Relaxed surfaces of HgMg4S5 (Cmc21)

Miller indices refer to the conventional cell with roughly a = 20.3 Å, b = 7.0 Å, c = 6.5 Å. A slab's termination, or an adsorbate's site, needn't be the most stable one. Unless it was free, the lattice is the bulk crystal's, which may come from another functional.

A (310) slab (6 Hg, 24 Mg and 30 S atoms), relaxed in r2SCAN:
60
Lattice="6.5567 0 0 0 14.6087 0 0 0 28.6846" pbc="T T F"
S 0.813 5.215 7.019
Mg 3.024 4.821 7.717
S 3.926 2.634 7.845
Hg 6.23 3.373 8.12
S 0.796 9.057 8.102
S 4.142 6.717 8.726
Mg 0.063 6.854 8.666
Mg 3.046 8.854 8.652
S 0.793 12.956 9.081
Mg 3.058 12.797 9.61
Mg 0.082 10.73 9.676
S 4.14 10.647 9.832
Mg 3.283 2.148 10.121
S 0.832 2.214 10.173
Mg 0.052 14.55 10.713
S 4.129 14.565 10.826
S 0.738 6.105 10.958
Hg 3.306 6.093 11.166
S 4.151 3.78 11.777
Mg 0.056 3.884 11.761
S 0.887 10.233 11.997
Mg 3.335 10.134 12.121
Hg 0.097 7.903 12.659
S 4.056 7.907 12.788
S 0.857 14.083 13.035
Mg 3.315 14.08 13.091
S 4.16 11.846 13.646
Mg 0.06 11.851 13.642
S 0.87 3.379 14.009
Mg 3.331 3.357 14.053
Mg 0.053 1.147 14.632
S 4.148 1.126 14.676
S 0.881 7.268 15.039
Mg 3.339 7.262 15.043
Mg 0.037 5.033 15.593
S 4.135 5.03 15.65
S 0.777 11.206 15.897
Hg 3.376 11.21 16.025
Mg 0.056 8.979 16.564
S 4.165 8.88 16.687
Mg 3.335 0.621 16.924
S 0.872 0.724 16.908
Hg 0.027 13.02 17.519
S 4.017 13.009 17.726
S 0.851 4.548 17.858
Mg 3.331 4.564 17.972
S 4.11 2.291 18.512
Mg 0.005 2.357 18.564
S 0.861 8.466 18.852
Mg 3.36 8.383 19.009
Mg 6.336 6.316 19.074
S 4.072 6.157 19.603
Mg 6.324 10.26 20.032
Mg 3.342 12.259 20.019
S 0.863 12.396 19.958
Hg 2.952 1.131 20.565
S 4.074 10.057 20.583
S 0.648 1.87 20.84
Mg 6.303 14.292 20.967
S 4.091 13.899 21.665

A (100) slab (8 Hg, 32 Mg and 40 S atoms), relaxed in r2SCAN:
80
Lattice="6.5567 0 0 0 14.029 0 0 0 34.5889" pbc="T T F"
S 0.69 8.993 7.086
S 3.969 12.05 7.086
Hg 2.839 9.973 7.522
Hg 6.117 11.071 7.522
S 4.079 1.282 9.162
S 0.8 5.732 9.162
Mg 0.017 7.994 9.247
S 4.105 8.226 9.21
S 0.826 12.817 9.21
Mg 3.296 13.05 9.247
Mg 6.353 0.928 9.599
Mg 3.075 6.086 9.599
Mg 3.327 2.337 11.179
Mg 0.048 4.678 11.179
S 0.853 9.33 11.181
Mg 3.333 9.389 11.235
Mg 0.055 11.654 11.235
S 4.131 11.713 11.181
S 0.844 2.332 11.252
S 4.123 4.682 11.252
S 4.135 1.167 13.22
S 0.856 5.847 13.22
Mg 0.05 8.162 13.194
S 4.135 8.172 13.22
S 0.857 12.872 13.22
Mg 3.328 12.881 13.194
Mg 0.04 1.164 13.258
Mg 3.319 5.85 13.258
Mg 3.335 2.326 15.223
S 0.886 2.384 15.189
S 4.164 4.63 15.189
Mg 0.057 4.688 15.223
S 0.876 9.388 15.151
Mg 3.328 9.353 15.214
Mg 0.05 11.69 15.214
S 4.155 11.656 15.151
Hg 0.046 1.196 17.294
S 4.033 1.238 17.294
S 0.755 5.776 17.294
Hg 3.325 5.819 17.294
Hg 0.053 8.246 17.294
S 4.032 8.285 17.294
S 0.754 12.758 17.294
Hg 3.331 12.798 17.294
Mg 3.335 2.326 19.366
S 0.886 2.384 19.4
S 4.164 4.63 19.4
Mg 0.057 4.688 19.366
S 0.876 9.388 19.438
Mg 3.328 9.353 19.375
Mg 0.05 11.69 19.375
S 4.155 11.656 19.438
Mg 0.04 1.164 21.331
Mg 3.319 5.85 21.331
S 4.135 1.167 21.369
S 0.856 5.847 21.369
Mg 0.05 8.162 21.395
S 4.135 8.172 21.369
S 0.857 12.872 21.369
Mg 3.328 12.881 21.395
S 0.844 2.332 23.337
S 4.123 4.682 23.337
Mg 3.327 2.337 23.41
Mg 0.048 4.678 23.41
S 0.853 9.33 23.408
Mg 3.333 9.389 23.354
Mg 0.055 11.654 23.354
S 4.131 11.713 23.408
Mg 6.353 0.928 24.99
Mg 3.075 6.086 24.99
Mg 0.017 7.994 25.342
Mg 3.296 13.05 25.342
S 4.079 1.282 25.427
S 0.8 5.732 25.427
S 4.105 8.226 25.379
S 0.826 12.817 25.379
Hg 2.839 9.973 27.067
Hg 6.117 11.071 27.067
S 0.69 8.993 27.503
S 3.969 12.05 27.503
